Relaxed structures from a DFT study of Ag at the Σ9 (221)[1-10] symmetric tilt grain boundary in fcc Cu

They can include metastable forms and reference structures, such as a clean host or a free molecule. Learned potentials proposed many of the starting structures, and made any amorphous part.

A periodic cell (AgCu159), relaxed in r2SCAN with the first 24 atoms held:
160
Lattice="5.0567 7.5851 0 -5.0567 7.5851 0 0 0 24.3459" pbc="T T T"
Cu 0 0.867 0.545
Cu -2.528 8.452 0.545
Cu 0 8.452 0.545
Cu 2.528 8.452 0.545
Cu -1.264 2.915 1.049
Cu 1.264 2.915 1.049
Cu -1.264 10.5 1.049
Cu 1.264 10.5 1.049
Cu -2.529 5.087 1.557
Cu 0 5.087 1.557
Cu 2.529 5.087 1.557
Cu 0 12.672 1.557
Cu -3.793 8.88 22.789
Cu -1.264 8.88 22.789
Cu 1.264 8.88 22.789
Cu 3.793 8.88 22.789
Cu -2.529 6.708 23.297
Cu 0 6.707 23.297
Cu 2.529 6.708 23.297
Cu 0 14.293 23.297
Cu -1.264 4.66 23.801
Cu 1.264 4.66 23.801
Cu -1.264 12.245 23.801
Cu 1.264 12.245 23.801
Cu -3.788 7.143 2.213
Cu -1.26 7.143 2.213
Cu 1.269 7.142 2.212
Cu 3.797 7.143 2.212
Cu 0.009 1.676 2.856
Cu -2.519 9.261 2.857
Cu 0.01 9.261 2.856
Cu 2.538 9.262 2.856
Cu -1.254 3.812 3.381
Cu 1.275 3.811 3.383
Cu -1.254 11.396 3.383
Cu 1.274 11.397 3.381
Cu -2.516 5.907 3.982
Cu 0.013 5.906 3.982
Cu 2.541 5.904 3.982
Cu 0.012 13.491 3.982
Cu -3.776 7.998 4.615
Cu -1.246 7.998 4.615
Cu 1.282 7.997 4.612
Cu 3.809 7.997 4.612
Cu 0.019 2.538 5.186
Cu -2.509 10.122 5.19
Cu 0.019 10.123 5.186
Cu 2.547 10.124 5.184
Cu 1.286 4.649 5.763
Cu -1.243 4.651 5.76
Cu -1.244 12.234 5.763
Cu 1.285 12.236 5.76
Cu -2.503 6.746 6.387
Cu 0.027 6.742 6.389
Cu 2.554 6.739 6.386
Cu 0.024 14.327 6.388
Cu -3.767 8.842 6.984
Cu -1.237 8.842 6.984
Cu 1.291 8.841 6.974
Cu 3.818 8.841 6.974
Cu 0.028 3.387 7.533
Cu -2.5 10.968 7.543
Cu 0.03 10.972 7.533
Cu 2.557 10.975 7.533
Cu -1.234 5.495 8.154
Cu 1.297 5.488 8.16
Cu -1.231 13.073 8.16
Cu 1.3 13.08 8.153
Cu -5.023 7.575 8.795
Cu -2.494 7.58 8.797
Cu 0.035 7.575 8.796
Cu 2.563 7.568 8.784
Cu -1.233 2.12 9.298
Cu 1.29 2.128 9.318
Cu -1.216 9.714 9.318
Cu 1.305 9.706 9.298
Cu -2.488 4.246 9.91
Cu 0.026 4.248 9.898
Cu 2.569 4.242 9.915
Cu 0.055 11.834 9.897
Cu -3.764 6.269 10.598
Cu -1.21 6.268 10.598
Cu 1.308 6.279 10.611
Cu 3.831 6.28 10.611
Cu -0.019 0.894 11.149
Cu 0.114 8.478 11.149
Cu 2.575 8.465 11.122
Ag -2.479 8.496 11.371
Cu -1.241 2.958 11.604
Cu 1.248 3.064 11.617
Cu 1.332 10.543 11.604
Cu -1.155 10.652 11.617
Cu 0.017 6.676 12.707
Cu 2.562 6.712 12.714
Cu 0.05 14.261 12.708
Cu -2.495 6.493 12.761
Cu -1.19 4.583 13.296
Cu 1.311 4.682 13.293
Cu 1.258 12.167 13.295
Cu -1.244 12.267 13.294
Cu 0.049 2.445 13.715
Cu 0.026 10.03 13.716
Cu 2.566 10.024 13.721
Cu -2.491 10.091 13.723
Cu -3.739 7.986 14.368
Cu -1.252 7.987 14.367
Cu 1.285 7.99 14.393
Cu 3.837 7.99 14.393
Cu -2.499 5.853 15.08
Cu 0.019 5.896 15.057
Cu 2.558 5.907 15.066
Cu 0.041 13.48 15.058
Cu -1.234 3.722 15.589
Cu 1.29 3.75 15.577
Cu -1.233 11.334 15.577
Cu 1.291 11.307 15.589
Cu 0.036 1.646 16.159
Cu -2.501 9.242 16.154
Cu 0.018 9.23 16.159
Cu 2.556 9.225 16.167
Cu -3.763 7.156 16.805
Cu -1.246 7.156 16.804
Cu 1.284 7.154 16.813
Cu 3.821 7.154 16.813
Cu -2.507 5.018 17.39
Cu 0.019 5.026 17.378
Cu 2.55 5.027 17.38
Cu 0.025 12.611 17.379
Cu -1.243 2.909 17.957
Cu 1.285 2.917 17.951
Cu -1.244 10.501 17.951
Cu 1.283 10.494 17.957
Cu 0.02 0.834 18.581
Cu -2.511 8.422 18.579
Cu 0.015 8.419 18.581
Cu 2.546 8.416 18.584
Cu -3.776 6.314 19.163
Cu -1.249 6.314 19.163
Cu 1.279 6.312 19.165
Cu 3.809 6.312 19.165
Cu -2.515 4.183 19.736
Cu 0.013 4.185 19.732
Cu 2.542 4.185 19.732
Cu 0.014 11.77 19.732
Cu -1.254 2.096 20.364
Cu 1.274 2.098 20.362
Cu -1.254 9.683 20.362
Cu 1.274 9.681 20.364
Cu -5.048 7.593 20.966
Cu -2.52 7.594 20.965
Cu 0.008 7.593 20.966
Cu 2.537 7.592 20.967
Cu -1.258 5.46 21.489
Cu 1.271 5.459 21.49
Cu -1.257 13.044 21.49
Cu 1.271 13.045 21.49
Cu 0.003 3.345 22.134
Cu -2.525 10.929 22.133
Cu 0.003 10.93 22.133
Cu 2.532 10.929 22.135

A periodic cell (AgCu159), relaxed in r2SCAN with the first 24 atoms held:
160
Lattice="5.0567 7.5851 0 -5.0567 7.5851 0 0 0 24.3459" pbc="T T T"
Cu 0 0.867 0.545
Cu -2.528 8.452 0.545
Cu 0 8.452 0.545
Cu 2.528 8.452 0.545
Cu -1.264 2.915 1.049
Cu 1.264 2.915 1.049
Cu -1.264 10.5 1.049
Cu 1.264 10.5 1.049
Cu -2.529 5.087 1.557
Cu 0 5.087 1.557
Cu 2.529 5.087 1.557
Cu 0 12.672 1.557
Cu -3.793 8.88 22.789
Cu -1.264 8.88 22.789
Cu 1.264 8.88 22.789
Cu 3.793 8.88 22.789
Cu -2.529 6.708 23.297
Cu 0 6.707 23.297
Cu 2.529 6.708 23.297
Cu 0 14.293 23.297
Cu -1.264 4.66 23.801
Cu 1.264 4.66 23.801
Cu -1.264 12.245 23.801
Cu 1.264 12.245 23.801
Cu -3.788 7.136 2.211
Cu -1.26 7.135 2.212
Cu 1.268 7.136 2.211
Cu 3.796 7.138 2.212
Cu 0.008 1.666 2.856
Cu -2.52 9.249 2.852
Cu 0.008 9.249 2.852
Cu 2.537 9.251 2.856
Cu -1.256 3.797 3.382
Cu 1.273 3.797 3.38
Cu -1.256 11.382 3.375
Cu 1.273 11.382 3.38
Cu -2.518 5.885 3.982
Cu 0.011 5.886 3.982
Cu 2.538 5.888 3.978
Cu 0.011 13.473 3.978
Cu -3.778 7.973 4.609
Cu -1.25 7.97 4.609
Cu 1.278 7.973 4.609
Cu 3.807 7.977 4.611
Cu 0.016 2.515 5.186
Cu -2.512 10.094 5.174
Cu 0.016 10.094 5.174
Cu 2.544 10.101 5.186
Cu -1.246 12.201 5.745
Cu -1.246 4.621 5.767
Cu 1.282 4.62 5.761
Cu 1.283 12.206 5.762
Cu -2.507 6.704 6.39
Cu 0.022 6.704 6.39
Cu 2.55 6.705 6.381
Cu 0.022 14.29 6.381
Cu -3.77 8.806 6.964
Cu -1.241 8.8 6.965
Cu 1.287 8.805 6.965
Cu 3.815 8.812 6.972
Cu 0.024 3.353 7.543
Cu -2.506 10.921 7.514
Cu 0.028 10.921 7.514
Cu 2.554 10.938 7.543
Cu -1.235 13.005 8.126
Cu -1.236 5.448 8.176
Cu 1.291 5.445 8.171
Cu 1.295 13.031 8.171
Cu -5.018 7.532 8.764
Cu -2.497 7.53 8.784
Cu 0.029 7.529 8.784
Cu 2.551 7.529 8.766
Cu -1.232 2.073 9.309
Cu 1.285 2.066 9.295
Cu 1.309 9.649 9.296
Cu -1.232 9.653 9.292
Cu 2.521 4.128 9.873
Cu -2.479 4.195 9.938
Cu 0.022 4.196 9.938
Cu 0.08 11.71 9.871
Cu -3.695 6.249 10.637
Cu 1.243 6.248 10.639
Cu -1.227 6.261 10.632
Ag 3.832 6.151 10.7
Cu 0.064 0.875 11.124
Cu -2.478 8.462 11.119
Cu 0.033 8.462 11.119
Cu 2.549 8.46 11.124
Cu -1.224 2.906 11.633
Cu 1.303 2.923 11.629
Cu -1.224 10.54 11.617
Cu 1.305 10.508 11.629
Cu -2.488 6.748 12.742
Cu 0.013 6.747 12.742
Cu 2.505 6.783 12.797
Cu 0.078 14.37 12.801
Cu -1.239 4.677 13.212
Cu 1.289 4.687 13.218
Cu -1.238 12.294 13.239
Cu 1.29 12.272 13.217
Cu 0.033 2.508 13.738
Cu -2.493 10.109 13.734
Cu 0.025 10.109 13.733
Cu 2.555 10.093 13.738
Cu -3.748 8.063 14.439
Cu -1.238 8.057 14.417
Cu 1.272 8.062 14.437
Cu 3.818 8.053 14.435
Cu -2.505 5.921 15.04
Cu 0.02 5.921 15.04
Cu 2.547 5.923 15.063
Cu 0.026 13.508 15.064
Cu -1.242 3.787 15.559
Cu 1.286 3.788 15.562
Cu -1.242 11.377 15.569
Cu 1.286 11.373 15.562
Cu 0.023 1.704 16.187
Cu -2.503 9.294 16.187
Cu 0.017 9.293 16.186
Cu 2.548 9.289 16.187
Cu -3.772 7.19 16.813
Cu -1.247 7.189 16.803
Cu 1.278 7.189 16.812
Cu 3.81 7.19 16.816
Cu -2.512 5.058 17.37
Cu 0.016 5.059 17.37
Cu 2.544 5.058 17.38
Cu 0.017 12.643 17.38
Cu -1.249 2.954 17.959
Cu 1.28 2.954 17.961
Cu -1.248 10.54 17.965
Cu 1.28 10.539 17.96
Cu 0.013 0.864 18.586
Cu -2.515 8.449 18.584
Cu 0.011 8.448 18.584
Cu 2.54 8.449 18.586
Cu -3.78 6.337 19.164
Cu -1.253 6.337 19.16
Cu 1.275 6.337 19.164
Cu 3.804 6.337 19.166
Cu -2.518 4.21 19.733
Cu 0.01 4.21 19.733
Cu 2.539 4.209 19.737
Cu 0.011 11.794 19.737
Cu -1.257 2.117 20.364
Cu 1.271 2.117 20.364
Cu -1.257 9.701 20.366
Cu 1.271 9.701 20.364
Cu 0.006 0.023 20.966
Cu -2.522 7.607 20.966
Cu 0.006 7.607 20.966
Cu 2.534 7.608 20.967
Cu -1.259 5.471 21.49
Cu 1.269 5.471 21.491
Cu -1.259 13.056 21.492
Cu 1.27 13.056 21.491
Cu 0.002 3.351 22.134
Cu -2.526 10.936 22.136
Cu 0.002 10.936 22.135
Cu 2.531 10.936 22.134

A periodic cell (AgCu159), relaxed in r2SCAN with the first 24 atoms held:
160
Lattice="5.0567 7.5851 0 -5.0567 7.5851 0 0 0 24.3459" pbc="T T T"
Cu 0 0.867 0.545
Cu -2.528 8.452 0.545
Cu 0 8.452 0.545
Cu 2.528 8.452 0.545
Cu -1.264 2.915 1.049
Cu 1.264 2.915 1.049
Cu -1.264 10.5 1.049
Cu 1.264 10.5 1.049
Cu -2.529 5.087 1.557
Cu 0 5.087 1.557
Cu 2.529 5.087 1.557
Cu 0 12.672 1.557
Cu -3.793 8.88 22.789
Cu -1.264 8.88 22.789
Cu 1.264 8.88 22.789
Cu 3.793 8.88 22.789
Cu -2.529 6.708 23.297
Cu 0 6.707 23.297
Cu 2.529 6.708 23.297
Cu 0 14.293 23.297
Cu -1.264 4.66 23.801
Cu 1.264 4.66 23.801
Cu -1.264 12.245 23.801
Cu 1.264 12.245 23.801
Cu -3.789 7.14 2.213
Cu -1.261 7.14 2.214
Cu 1.268 7.14 2.214
Cu 3.796 7.141 2.214
Cu 0.008 1.673 2.857
Cu -2.521 9.258 2.854
Cu 0.007 9.258 2.857
Cu 2.536 9.258 2.857
Cu -1.256 3.806 3.384
Cu 1.272 3.807 3.381
Cu -1.255 11.392 3.381
Cu 1.273 11.391 3.385
Cu -2.519 5.895 3.986
Cu 0.009 5.896 3.984
Cu 2.538 5.897 3.984
Cu 0.011 13.482 3.983
Cu -3.778 7.989 4.61
Cu -1.252 7.988 4.611
Cu 1.277 7.989 4.613
Cu 3.807 7.99 4.612
Cu 0.015 2.531 5.188
Cu -2.513 10.116 5.18
Cu 0.016 10.116 5.189
Cu 2.544 10.115 5.189
Cu -1.248 4.634 5.773
Cu 1.28 4.635 5.766
Cu -1.246 12.22 5.765
Cu 1.281 12.219 5.773
Cu -2.508 6.722 6.389
Cu 0.015 6.726 6.382
Cu 2.549 6.726 6.385
Cu 0.026 14.311 6.381
Cu -3.769 8.834 6.966
Cu -1.244 8.833 6.966
Cu 1.285 8.833 6.973
Cu 3.815 8.834 6.973
Cu -2.505 10.95 7.535
Cu 0.025 3.371 7.558
Cu 0.022 10.957 7.558
Cu 2.552 10.954 7.554
Cu -1.242 5.459 8.179
Cu 1.271 5.476 8.153
Cu 1.296 13.044 8.179
Cu -1.215 13.062 8.151
Cu -5.02 7.558 8.758
Cu -2.5 7.551 8.766
Cu 0.021 7.556 8.759
Cu 2.557 7.556 8.768
Cu -1.239 2.099 9.316
Cu 1.276 2.076 9.311
Cu -1.214 9.659 9.31
Cu 1.3 9.683 9.316
Cu -2.494 4.213 9.968
Cu -0.015 4.216 9.978
Cu 0.086 11.8 9.978
Ag 2.565 4.246 10.076
Cu -3.747 6.28 10.609
Cu -1.241 6.28 10.609
Cu 1.258 6.359 10.599
Cu 3.868 6.362 10.598
Cu 0.033 0.845 11.113
Cu -2.489 8.429 11.102
Cu 0.047 8.43 11.113
Cu 2.568 8.45 11.127
Cu 1.256 2.813 11.707
Cu -1.234 2.889 11.654
Cu -1.177 10.398 11.707
Cu 1.312 10.474 11.654
Cu -2.504 6.704 12.721
Cu 0.019 6.695 12.722
Cu 2.554 6.685 12.704
Cu 0.031 14.28 12.722
Cu 1.286 4.644 13.221
Cu -1.243 4.654 13.23
Cu -1.237 12.229 13.221
Cu 1.291 12.239 13.231
Cu 0.012 2.494 13.785
Cu -2.499 10.08 13.778
Cu 0.047 10.079 13.787
Cu 2.558 10.075 13.761
Cu -3.77 8.018 14.397
Cu -1.238 8.018 14.397
Cu 1.292 8.007 14.39
Cu 3.814 8.007 14.39
Cu -2.507 5.904 15.038
Cu 0.021 5.898 15.036
Cu 2.55 5.894 15.029
Cu 0.021 13.483 15.037
Cu -1.246 3.774 15.58
Cu 1.284 3.771 15.578
Cu -1.241 11.356 15.578
Cu 1.29 11.359 15.58
Cu 0.017 1.671 16.177
Cu -2.508 9.258 16.178
Cu 0.023 9.256 16.178
Cu 2.548 9.257 16.17
Cu -3.777 7.167 16.8
Cu -1.247 7.167 16.8
Cu 1.282 7.165 16.796
Cu 3.808 7.165 16.796
Cu -2.512 5.046 17.376
Cu 0.016 5.044 17.375
Cu 2.544 5.044 17.372
Cu 0.016 12.63 17.375
Cu -1.25 2.934 17.956
Cu 1.279 2.934 17.957
Cu -1.249 10.519 17.957
Cu 1.28 10.52 17.957
Cu 0.011 0.845 18.578
Cu -2.516 8.431 18.579
Cu 0.013 8.43 18.579
Cu 2.54 8.431 18.576
Cu -3.781 6.325 19.162
Cu -1.252 6.325 19.162
Cu 1.276 6.325 19.16
Cu 3.804 6.325 19.16
Cu -2.518 4.198 19.732
Cu 0.01 4.198 19.732
Cu 2.539 4.198 19.731
Cu 0.01 11.783 19.732
Cu -1.258 2.106 20.361
Cu 1.271 2.106 20.361
Cu -1.257 9.691 20.361
Cu 1.271 9.691 20.361
Cu 0.006 0.015 20.965
Cu -2.522 7.601 20.965
Cu 0.007 7.6 20.965
Cu 2.535 7.6 20.964
Cu -1.259 5.465 21.489
Cu 1.269 5.465 21.489
Cu -1.259 13.051 21.489
Cu 1.269 13.051 21.489
Cu 0.002 3.348 22.132
Cu -2.526 10.933 22.132
Cu 0.002 10.933 22.132
Cu 2.53 10.933 22.132

A periodic cell (AgCu159), relaxed in r2SCAN with the first 24 atoms held:
160
Lattice="5.0567 7.5851 0 -5.0567 7.5851 0 0 0 24.3459" pbc="T T T"
Cu 0 0.867 0.545
Cu -2.528 8.452 0.545
Cu 0 8.452 0.545
Cu 2.528 8.452 0.545
Cu -1.264 2.915 1.049
Cu 1.264 2.915 1.049
Cu -1.264 10.5 1.049
Cu 1.264 10.5 1.049
Cu -2.529 5.087 1.557
Cu 0 5.087 1.557
Cu 2.529 5.087 1.557
Cu 0 12.672 1.557
Cu -3.793 8.88 22.789
Cu -1.264 8.88 22.789
Cu 1.264 8.88 22.789
Cu 3.793 8.88 22.789
Cu -2.529 6.708 23.297
Cu 0 6.707 23.297
Cu 2.529 6.708 23.297
Cu 0 14.293 23.297
Cu -1.264 4.66 23.801
Cu 1.264 4.66 23.801
Cu -1.264 12.245 23.801
Cu 1.264 12.245 23.801
Cu -3.789 7.137 2.215
Cu -1.261 7.137 2.215
Cu 1.267 7.138 2.211
Cu 3.797 7.139 2.211
Cu 0.009 1.668 2.854
Cu -2.521 9.251 2.857
Cu 0.007 9.253 2.855
Cu 2.536 9.255 2.856
Cu -1.256 3.804 3.382
Cu 1.272 3.801 3.377
Cu -1.256 11.386 3.378
Cu 1.272 11.389 3.382
Cu -2.518 5.892 3.987
Cu 0.01 5.893 3.986
Cu 2.539 5.89 3.973
Cu 0.01 13.478 3.986
Cu -3.779 7.979 4.617
Cu -1.25 7.979 4.617
Cu 1.277 7.982 4.609
Cu 3.808 7.982 4.609
Cu 0.019 2.525 5.177
Cu -2.513 10.105 5.181
Cu 0.012 10.109 5.178
Cu 2.544 10.111 5.184
Cu -1.248 4.629 5.77
Cu 1.28 4.625 5.757
Cu -1.245 12.21 5.757
Cu 1.282 12.215 5.77
Cu -2.508 6.714 6.398
Cu 0.021 6.715 6.399
Cu 2.549 6.701 6.357
Cu 0.02 14.301 6.4
Cu -3.765 8.821 6.974
Cu -1.248 8.82 6.974
Cu 1.266 8.838 6.955
Cu 3.836 8.84 6.954
Cu 0.022 3.358 7.538
Cu -2.504 10.942 7.536
Cu 0.026 10.942 7.537
Cu 2.553 10.941 7.551
Cu -1.245 5.448 8.181
Cu 1.264 5.412 8.161
Cu -1.208 12.995 8.161
Cu 1.3 13.032 8.181
Cu -4.969 7.539 8.797
Cu -2.499 7.542 8.792
Cu -0.028 7.539 8.798
Ag 2.56 7.537 8.852
Cu -1.209 2.146 9.335
Cu 1.301 2.105 9.309
Cu -1.24 9.69 9.309
Cu 1.271 9.731 9.334
Cu 2.562 4.22 9.94
Cu -2.495 4.229 9.961
Cu 0.034 4.223 9.951
Cu 0.032 11.808 9.951
Cu -3.755 6.268 10.643
Cu -1.234 6.267 10.643
Cu 1.275 6.213 10.715
Cu 3.849 6.213 10.715
Cu 0.033 0.867 11.123
Cu -2.488 8.45 11.118
Cu 0.049 8.451 11.123
Cu 2.57 8.498 11.271
Cu -1.212 2.948 11.644
Cu 1.307 2.916 11.628
Cu -1.229 10.5 11.628
Cu 1.289 10.533 11.644
Cu -2.505 6.735 12.74
Cu 0.011 6.737 12.751
Cu 2.552 6.702 12.766
Cu 0.036 14.323 12.752
Cu -1.246 4.682 13.242
Cu 1.278 4.667 13.224
Cu -1.232 12.252 13.223
Cu 1.291 12.267 13.241
Cu 0.029 2.499 13.742
Cu -2.5 10.086 13.738
Cu 0.027 10.085 13.741
Cu 2.557 10.084 13.734
Cu -3.767 8.038 14.418
Cu -1.243 8.038 14.417
Cu 1.289 8.035 14.411
Cu 3.814 8.035 14.411
Cu -2.508 5.916 15.05
Cu 0.022 5.912 15.05
Cu 0.018 13.497 15.05
Cu 2.549 5.901 15.055
Cu -1.245 3.776 15.568
Cu 1.283 3.774 15.566
Cu -1.243 11.359 15.565
Cu 1.285 11.362 15.567
Cu 0.018 1.688 16.178
Cu -2.509 9.275 16.18
Cu 0.021 9.273 16.178
Cu 2.548 9.274 16.176
Cu -3.777 7.179 16.808
Cu -1.248 7.179 16.808
Cu 1.281 7.178 16.806
Cu 3.807 7.179 16.806
Cu -2.513 5.05 17.374
Cu 0.015 5.049 17.374
Cu 2.543 5.047 17.376
Cu 0.015 12.634 17.374
Cu -1.25 2.943 17.957
Cu 1.278 2.942 17.958
Cu -1.249 10.527 17.957
Cu 1.279 10.528 17.957
Cu 0.011 0.854 18.582
Cu -2.517 8.44 18.582
Cu 0.012 8.44 18.582
Cu 2.54 8.44 18.581
Cu -3.782 6.33 19.162
Cu -1.253 6.33 19.163
Cu 1.275 6.33 19.162
Cu 3.803 6.33 19.162
Cu -2.519 4.202 19.733
Cu 0.01 4.202 19.733
Cu 2.538 4.202 19.733
Cu 0.01 11.787 19.733
Cu -1.258 2.111 20.363
Cu 1.27 2.111 20.363
Cu -1.258 9.696 20.363
Cu 1.271 9.696 20.363
Cu 0.006 0.018 20.965
Cu -2.523 7.603 20.965
Cu 0.006 7.603 20.965
Cu 2.534 7.604 20.965
Cu -1.259 5.468 21.49
Cu 1.269 5.468 21.49
Cu -1.259 13.053 21.49
Cu 1.269 13.053 21.49
Cu 0.002 3.349 22.133
Cu -2.526 10.934 22.134
Cu 0.002 10.934 22.133
Cu 2.53 10.934 22.134

A periodic cell (AgCu159), relaxed in r2SCAN with the first 24 atoms held:
160
Lattice="5.0567 7.5851 0 -5.0567 7.5851 0 0 0 24.3459" pbc="T T T"
Cu 0 0.867 0.545
Cu -2.528 8.452 0.545
Cu 0 8.452 0.545
Cu 2.528 8.452 0.545
Cu -1.264 2.915 1.049
Cu 1.264 2.915 1.049
Cu -1.264 10.5 1.049
Cu 1.264 10.5 1.049
Cu -2.529 5.087 1.557
Cu 0 5.087 1.557
Cu 2.529 5.087 1.557
Cu 0 12.672 1.557
Cu -3.793 8.88 22.789
Cu -1.264 8.88 22.789
Cu 1.264 8.88 22.789
Cu 3.793 8.88 22.789
Cu -2.529 6.708 23.297
Cu 0 6.707 23.297
Cu 2.529 6.708 23.297
Cu 0 14.293 23.297
Cu -1.264 4.66 23.801
Cu 1.264 4.66 23.801
Cu -1.264 12.245 23.801
Cu 1.264 12.245 23.801
Cu -3.789 7.137 2.208
Cu -1.261 7.136 2.205
Cu 1.268 7.137 2.209
Cu 3.796 7.138 2.21
Cu -2.522 9.252 2.85
Cu 0.008 9.252 2.85
Cu 0.007 1.667 2.854
Cu 2.536 9.252 2.855
Cu -1.257 3.797 3.38
Cu 1.271 3.799 3.377
Cu -1.257 11.385 3.376
Cu 1.273 11.384 3.377
Cu -2.518 5.888 3.975
Cu 0.008 5.888 3.975
Cu 2.537 5.891 3.977
Cu 0.01 13.476 3.976
Cu -3.779 7.978 4.606
Cu -1.252 7.976 4.597
Cu 1.276 7.978 4.607
Cu 3.805 7.978 4.609
Cu 0.014 2.516 5.184
Cu -2.515 10.102 5.172
Cu 0.015 10.102 5.172
Cu 2.543 10.101 5.184
Cu -1.249 4.621 5.76
Cu 1.278 4.624 5.753
Cu -1.249 12.211 5.751
Cu 1.281 12.209 5.753
Cu -2.508 6.707 6.373
Cu 0.017 6.707 6.374
Cu 2.546 6.711 6.38
Cu 0.02 14.296 6.38
Cu -1.245 8.807 6.942
Cu -3.774 8.812 6.966
Cu 1.284 8.812 6.966
Cu 3.812 8.812 6.972
Cu 0.021 3.354 7.538
Cu -2.51 10.938 7.514
Cu 0.024 10.939 7.514
Cu 2.55 10.939 7.538
Cu 1.3 13.036 8.149
Cu -1.239 5.443 8.164
Cu 1.279 5.45 8.15
Cu -1.24 13.035 8.151
Cu -2.503 7.524 8.754
Cu 0.026 7.524 8.754
Cu 2.553 7.526 8.774
Cu 0.025 15.111 8.774
Cu -1.236 9.653 9.243
Cu -1.237 2.083 9.3
Cu 1.288 2.083 9.296
Cu 1.295 9.669 9.296
Cu -2.488 4.199 9.937
Cu 0.021 4.199 9.937
Cu 2.522 4.211 9.87
Cu 0.068 11.797 9.867
Cu -3.763 6.238 10.615
Cu -1.233 6.247 10.612
Cu 1.298 6.237 10.616
Cu 3.824 6.227 10.615
Cu 0.028 0.826 11.094
Cu -2.519 8.391 11.059
Cu 0.069 8.39 11.059
Cu 2.578 8.411 11.094
Cu -1.227 2.881 11.632
Cu 1.241 2.883 11.634
Cu 1.363 10.467 11.633
Ag -1.226 10.536 11.664
Cu -2.505 6.714 12.72
Cu 0.018 6.714 12.72
Cu 2.544 6.712 12.725
Cu 0.026 14.296 12.725
Cu -1.244 4.659 13.209
Cu 1.287 4.66 13.226
Cu 1.282 12.244 13.226
Cu -1.244 12.31 13.371
Cu 0.018 2.503 13.759
Cu -2.535 10.108 13.836
Cu 0.06 10.107 13.84
Cu 2.563 10.088 13.76
Cu -3.769 8.027 14.403
Cu -1.243 8.04 14.399
Cu 1.283 8.027 14.403
Cu 3.814 8.023 14.4
Cu -2.503 5.915 15.035
Cu 0.012 5.915 15.035
Cu 2.528 5.93 15.072
Cu 0.037 13.516 15.072
Cu -1.245 3.785 15.571
Cu 1.275 3.794 15.592
Cu -1.245 11.371 15.632
Cu 1.292 11.38 15.594
Cu 0.018 1.686 16.175
Cu -2.511 9.268 16.198
Cu 0.018 9.267 16.199
Cu 2.545 9.271 16.175
Cu -3.771 7.183 16.814
Cu -1.25 7.178 16.805
Cu 1.272 7.182 16.814
Cu 3.807 7.185 16.814
Cu -2.511 5.058 17.379
Cu 0.012 5.057 17.378
Cu 2.54 5.059 17.397
Cu 0.017 12.645 17.397
Cu -1.251 2.945 17.955
Cu 1.277 2.945 17.965
Cu -1.251 10.528 17.982
Cu 1.278 10.531 17.966
Cu 0.012 0.858 18.584
Cu -2.516 8.44 18.591
Cu 0.009 8.44 18.591
Cu 2.538 8.443 18.584
Cu -3.781 6.335 19.171
Cu -1.254 6.333 19.167
Cu 1.273 6.334 19.17
Cu 3.803 6.337 19.172
Cu -2.518 4.205 19.735
Cu 0.008 4.205 19.735
Cu 2.537 4.205 19.744
Cu 0.01 11.79 19.744
Cu -1.258 2.113 20.363
Cu 1.27 2.112 20.367
Cu -1.258 9.697 20.373
Cu 1.27 9.698 20.367
Cu 0.006 0.021 20.968
Cu -2.523 7.604 20.97
Cu 0.005 7.604 20.97
Cu 2.534 7.606 20.968
Cu -1.26 5.468 21.492
Cu 1.268 5.469 21.493
Cu -1.26 13.055 21.495
Cu 1.27 13.054 21.494
Cu 0.002 3.35 22.134
Cu -2.527 10.934 22.139
Cu 0.003 10.935 22.139
Cu 2.531 10.935 22.135
